Relaxed surfaces of K3O4La2 (P-3m1)

Miller indices refer to the conventional cell with roughly a = 3.7 Å, c = 16.4 Å. A slab's termination, or an adsorbate's site, needn't be the most stable one. Unless it was free, the lattice is the bulk crystal's, which may come from another functional.

A (0001) slab (3 K, 2 La and 4 O atoms), relaxed in r2SCAN:
9
Lattice="3.7414 0 0 -1.8707 3.2401 0 0 0 28.0625" pbc="T T F"
K 1.871 1.08 7.811
O 0 0 9.742
La 0 2.16 10.937
O 1.871 1.08 12.127
K 0 0 14.031
O 0 2.16 15.935
La 1.871 1.08 17.126
O 0 0 18.321
K 0 2.16 20.252

A (01-14) slab (15 K, 10 La and 20 O atoms), relaxed in r2SCAN:
45
Lattice="3.7414 0 0 0 20.9946 0 0 0 26.7075" pbc="T T F"
K 1.871 4.989 7.118
O 0 3.238 8.147
La 1.871 1.562 8.175
K 1.871 11.672 8.2
O 0 0.133 8.278
K 1.871 18.985 8.264
O 0 13.776 8.574
La 1.871 15.255 8.652
O 0 16.872 8.758
K 0 7.422 10.026
O 1.871 2.133 10.445
La 0 3.782 10.474
O 1.871 5.379 10.602
K 0 20.97 10.948
O 1.871 15.59 10.959
La 0 17.26 11.123
K 0 13.394 11.241
O 1.871 18.806 11.267
K 1.871 9.483 12.794
O 0 4.179 12.928
La 1.871 5.78 13.003
O 0 7.403 13.119
K 1.871 2 13.354
O 0 17.592 13.588
La 1.871 19.215 13.704
O 0 20.816 13.78
K 1.871 15.512 13.914
O 1.871 6.189 15.44
K 0 11.601 15.466
La 0 7.735 15.585
O 1.871 9.405 15.749
K 0 4.025 15.759
O 1.871 19.616 16.105
La 0 0.218 16.233
O 1.871 1.868 16.262
K 0 17.573 16.682
O 0 8.123 17.949
La 1.871 9.74 18.055
O 0 11.219 18.133
O 0 3.868 18.429
K 1.871 6.01 18.443
La 1.871 2.439 18.532
K 1.871 13.323 18.508
O 0 0.762 18.561
K 1.871 20.006 19.59

A (01-13) slab (12 K, 8 La and 16 O atoms), relaxed in r2SCAN with the first 18 atoms held:
36
Lattice="3.7414 0 0 -1.8707 19.1647 0 0 0 25.2534" pbc="T T F"
O 1.871 12.183 10.612
K 0 9.977 10.658
La 0 13.759 10.938
O 0 0.545 11.196
K 0 17.521 11.23
O 1.871 15.333 11.265
La 1.871 2.119 11.523
O 0 3.695 11.849
K 1.871 5.901 11.803
O 0 13.827 13.405
K 1.871 11.62 13.45
La 1.871 15.402 13.731
K 0 0 14.023
O 1.871 2.188 13.988
O 0 16.976 14.057
La 0 3.762 14.315
O 1.871 5.338 14.641
K 0 7.544 14.596
K 1.871 8.605 7.43
O 0 10.656 8.062
La 1.871 12.115 8.243
K 1.871 15.926 8.385
O 0 13.699 8.542
K 0 4.032 8.668
O 0 18.122 8.661
La 0 0.39 8.839
O 1.871 2.014 9.109
O 1.871 15.507 16.144
La 0 17.132 16.414
K 0 13.489 16.585
O 1.871 18.564 16.592
O 0 3.822 16.711
K 1.871 1.595 16.869
La 1.871 5.407 17.011
O 0 6.865 17.191
K 1.871 8.916 17.823
